Relaxed surfaces of InCd6O8 (Fm-3m)

Miller indices refer to the conventional cell with roughly a = 9.4 Å. A slab's termination, or an adsorbate's site, needn't be the most stable one. Unless it was free, the lattice is the bulk crystal's, which may come from another functional.

A (100) slab (12 Cd, 2 In and 16 O atoms), relaxed in RPBE with the first 15 atoms held:
30
Lattice="6.7682 0 0 0 6.7682 0 0 0 21.7393" pbc="T T F"
Cd 3.384 0 5.89
O 1.524 1.524 5.929
O 5.244 1.524 5.929
Cd 0 3.384 5.89
O 1.524 5.244 5.929
O 5.244 5.244 5.929
In 0 0 5.979
O 0 0 8.152
O 3.384 0 8.333
Cd 1.692 1.692 8.333
Cd 5.076 1.692 8.333
O 0 3.384 8.333
Cd 1.692 5.076 8.333
Cd 5.076 5.076 8.333
O 3.384 3.384 8.513
Cd 3.384 0 10.725
O 1.827 1.827 10.738
O 4.941 1.827 10.738
Cd 0 3.384 10.725
O 1.827 4.941 10.738
O 4.941 4.941 10.738
In 3.384 3.384 10.764
O 3.384 0 13.104
Cd 1.636 1.636 13.081
Cd 5.132 1.636 13.081
O 0 3.384 13.104
O 3.384 3.384 13.061
Cd 1.636 5.132 13.081
Cd 5.132 5.132 13.081
O 0 0 13.484

A (100) slab (12 Cd, 2 In and 16 O atoms), relaxed in RPBE with the first 15 atoms held:
30
Lattice="6.7682 0 0 0 6.7682 0 0 0 21.7393" pbc="T T F"
O 0 0 5.769
O 3.384 0 6.14
O 0 3.384 6.14
Cd 1.637 1.637 6.171
Cd 5.131 1.637 6.171
O 3.384 3.384 6.205
Cd 1.637 5.131 6.171
Cd 5.131 5.131 6.171
Cd 3.384 0 8.513
O 1.82 1.82 8.513
O 4.948 1.82 8.513
Cd 0 3.384 8.513
In 3.384 3.384 8.513
O 1.82 4.948 8.513
O 4.948 4.948 8.513
O 3.384 3.384 10.733
O 3.384 0 10.93
Cd 1.693 1.693 10.926
Cd 5.075 1.693 10.926
O 0 3.384 10.93
Cd 1.693 5.075 10.926
Cd 5.075 5.075 10.926
O 0 0 11.035
In 0 0 13.237
O 1.522 1.522 13.314
O 5.246 1.522 13.314
O 1.522 5.246 13.314
O 5.246 5.246 13.314
Cd 3.384 0 13.361
Cd 0 3.384 13.361

A (100) slab with OH added as an adsorbate (12 Cd, 1 H, 2 In and 17 O atoms), relaxed in RPBE with the first 15 atoms held:
32
Lattice="6.7682 0 0 0 6.7682 0 0 0 21.7393" pbc="T T F"
O 0 0 5.769
O 3.384 0 6.14
O 0 3.384 6.14
Cd 1.637 1.637 6.171
Cd 5.131 1.637 6.171
O 3.384 3.384 6.205
Cd 1.637 5.131 6.171
Cd 5.131 5.131 6.171
Cd 3.384 0 8.513
O 1.82 1.82 8.513
O 4.948 1.82 8.513
Cd 0 3.384 8.513
In 3.384 3.384 8.513
O 1.82 4.948 8.513
O 4.948 4.948 8.513
Cd 5.145 1.622 10.782
O 3.404 3.352 10.777
Cd 1.706 1.697 10.909
O 6.745 3.331 10.89
Cd 5.124 5.049 10.892
O 3.452 0.031 10.996
Cd 1.726 5.024 11
O 0.043 0.041 11.232
O 5.258 5.109 13.318
O 1.63 1.605 13.438
O 1.744 5.334 13.4
In 0.071 6.609 13.384
Cd 3.499 6.615 13.495
Cd 5.572 3.123 13.731
H 1.626 3.583 13.839
O 5.25 1.101 14.024
O 1.226 2.764 14.274

A (100) slab with OH added as an adsorbate (12 Cd, 1 H, 2 In and 17 O atoms), relaxed in RPBE with the first 15 atoms held:
32
Lattice="6.7682 0 0 0 6.7682 0 0 0 21.7393" pbc="T T F"
O 0 0 5.769
O 3.384 0 6.14
O 0 3.384 6.14
Cd 1.637 1.637 6.171
Cd 5.131 1.637 6.171
O 3.384 3.384 6.205
Cd 1.637 5.131 6.171
Cd 5.131 5.131 6.171
Cd 3.384 0 8.513
O 1.82 1.82 8.513
O 4.948 1.82 8.513
Cd 0 3.384 8.513
In 3.384 3.384 8.513
O 1.82 4.948 8.513
O 4.948 4.948 8.513
Cd 1.688 1.688 10.807
O 3.344 3.344 10.751
Cd 5.083 5.083 10.888
Cd 5.058 1.688 10.976
O 6.755 3.395 10.987
Cd 1.688 5.058 10.976
O 3.395 6.755 10.987
O 0.106 0.106 11.176
O 5.198 5.198 13.315
In 6.726 6.726 13.339
O 5.264 1.492 13.419
Cd 6.546 3.397 13.385
O 1.492 5.264 13.419
Cd 3.397 6.546 13.385
O 1.608 1.608 13.685
H 2.663 2.663 14.884
O 1.985 1.985 15.079

A (100) slab (12 Cd, 2 In and 16 O atoms), relaxed in RPBE with the first 15 atoms held:
30
Lattice="6.7682 0 0 0 6.7682 0 0 0 21.7393" pbc="T T F"
O 0 0 5.769
O 3.384 0 6.14
O 0 3.384 6.14
Cd 1.637 1.637 6.171
Cd 5.131 1.637 6.171
O 3.384 3.384 6.205
Cd 1.637 5.131 6.171
Cd 5.131 5.131 6.171
Cd 3.384 0 8.513
O 1.82 1.82 8.513
O 4.948 1.82 8.513
Cd 0 3.384 8.513
In 3.384 3.384 8.513
O 1.82 4.948 8.513
O 4.948 4.948 8.513
Cd 5.15 1.641 10.797
O 3.461 3.367 10.787
O 3.458 0.004 10.897
O 6.747 3.374 10.883
Cd 5.143 5.112 10.852
Cd 1.734 1.734 11.038
Cd 1.731 5.024 11.025
O 6.752 0.025 11.155
O 1.722 1.403 13.35
O 1.71 5.333 13.336
In 0.104 6.75 13.33
O 5.196 5.334 13.441
Cd 3.404 6.742 13.452
Cd 5.323 3.319 13.642
O 5.211 1.3 13.757

A (100) slab with O2H added as an adsorbate (12 Cd, 1 H, 2 In and 18 O atoms), relaxed in RPBE with the first 15 atoms held:
33
Lattice="6.7682 0 0 0 6.7682 0 0 0 21.7393" pbc="T T F"
Cd 3.384 0 5.89
O 1.524 1.524 5.929
O 5.244 1.524 5.929
Cd 0 3.384 5.89
O 1.524 5.244 5.929
O 5.244 5.244 5.929
In 0 0 5.979
O 0 0 8.152
O 3.384 0 8.333
Cd 1.692 1.692 8.333
Cd 5.076 1.692 8.333
O 0 3.384 8.333
Cd 1.692 5.076 8.333
Cd 5.076 5.076 8.333
O 3.384 3.384 8.513
Cd 0.008 3.432 10.72
In 3.386 3.391 10.722
Cd 3.391 6.75 10.702
O 4.965 1.842 10.792
O 1.818 4.934 10.803
O 4.954 4.935 10.803
O 1.81 1.843 10.859
Cd 5.043 1.765 13.039
Cd 1.864 1.654 13.121
O 3.42 3.317 13.111
Cd 1.747 5.05 13.126
O 3.378 6.633 13.148
Cd 5.018 5.099 13.157
O 6.738 3.777 13.456
O 6.708 0.535 13.932
H 0.334 2.923 14.775
O 6.697 1.074 15.32
O 0.833 2.2 15.339

A (100) slab with O2H added as an adsorbate (12 Cd, 1 H, 2 In and 18 O atoms), relaxed in RPBE with the first 15 atoms held:
33
Lattice="6.7682 0 0 0 6.7682 0 0 0 21.7393" pbc="T T F"
Cd 3.384 0 5.89
O 1.524 1.524 5.929
O 5.244 1.524 5.929
Cd 0 3.384 5.89
O 1.524 5.244 5.929
O 5.244 5.244 5.929
In 0 0 5.979
O 0 0 8.152
O 3.384 0 8.333
Cd 1.692 1.692 8.333
Cd 5.076 1.692 8.333
O 0 3.384 8.333
Cd 1.692 5.076 8.333
Cd 5.076 5.076 8.333
O 3.384 3.384 8.513
Cd 6.76 3.333 10.743
In 3.366 3.394 10.671
Cd 3.38 0.012 10.781
O 1.852 1.842 10.817
O 1.855 4.943 10.804
O 4.9 4.928 10.848
O 4.87 1.858 10.95
Cd 1.496 5.237 13.049
Cd 1.534 1.599 13.134
O 0.136 3.385 13.102
Cd 5.266 5.135 13.086
Cd 5.116 1.597 13.236
O 3.176 0.03 13.328
O 6.642 0.041 13.611
O 3.614 3.426 13.607
H 3.521 5.861 14.74
O 3.112 3.969 14.904
O 3.946 5.097 15.278

A (100) slab with O2H added as an adsorbate (12 Cd, 1 H, 2 In and 18 O atoms), relaxed in RPBE with the first 15 atoms held:
33
Lattice="6.7682 0 0 0 6.7682 0 0 0 21.7393" pbc="T T F"
O 0 0 5.769
O 3.384 0 6.14
O 0 3.384 6.14
Cd 1.637 1.637 6.171
Cd 5.131 1.637 6.171
O 3.384 3.384 6.205
Cd 1.637 5.131 6.171
Cd 5.131 5.131 6.171
Cd 3.384 0 8.513
O 1.82 1.82 8.513
O 4.948 1.82 8.513
Cd 0 3.384 8.513
In 3.384 3.384 8.513
O 1.82 4.948 8.513
O 4.948 4.948 8.513
Cd 5.116 1.67 10.81
O 3.471 3.391 10.779
Cd 5.051 5.023 10.822
Cd 1.71 1.723 10.89
Cd 1.662 5.119 10.851
O 3.317 0.065 10.993
O 0.044 3.328 11.106
O 6.422 6.657 11.447
O 1.728 5.299 13.222
Cd 3.286 0.049 13.335
O 1.515 1.47 13.411
Cd 0.693 3.4 13.472
In 0.091 6.681 13.554
O 5.063 1.119 13.996
O 5.731 4.732 14.321
H 5.012 1.28 14.954
O 5.987 5.016 15.717
O 6.719 6.152 15.841

A (100) slab (12 Cd, 2 In and 16 O atoms), relaxed in RPBE with the first 15 atoms held:
30
Lattice="6.7682 0 0 0 6.7682 0 0 0 21.7393" pbc="T T F"
Cd 3.384 0 5.89
O 1.524 1.524 5.929
O 5.244 1.524 5.929
Cd 0 3.384 5.89
O 1.524 5.244 5.929
O 5.244 5.244 5.929
In 0 0 5.979
O 0 0 8.152
O 3.384 0 8.333
Cd 1.692 1.692 8.333
Cd 5.076 1.692 8.333
O 0 3.384 8.333
Cd 1.692 5.076 8.333
Cd 5.076 5.076 8.333
O 3.384 3.384 8.513
Cd 3.356 0.008 10.732
O 1.809 1.809 10.703
O 4.96 1.854 10.746
O 1.833 4.911 10.71
O 4.916 4.964 10.726
Cd 0.001 3.403 10.752
In 3.386 3.363 10.756
Cd 5.377 5.592 12.929
Cd 1.652 1.546 13.09
O 3.248 3.117 13.067
O 6.739 3.819 13.101
O 3.308 6.575 13.091
Cd 1.837 4.973 13.167
Cd 5.11 2.025 13.282
O 6.601 0.542 13.687
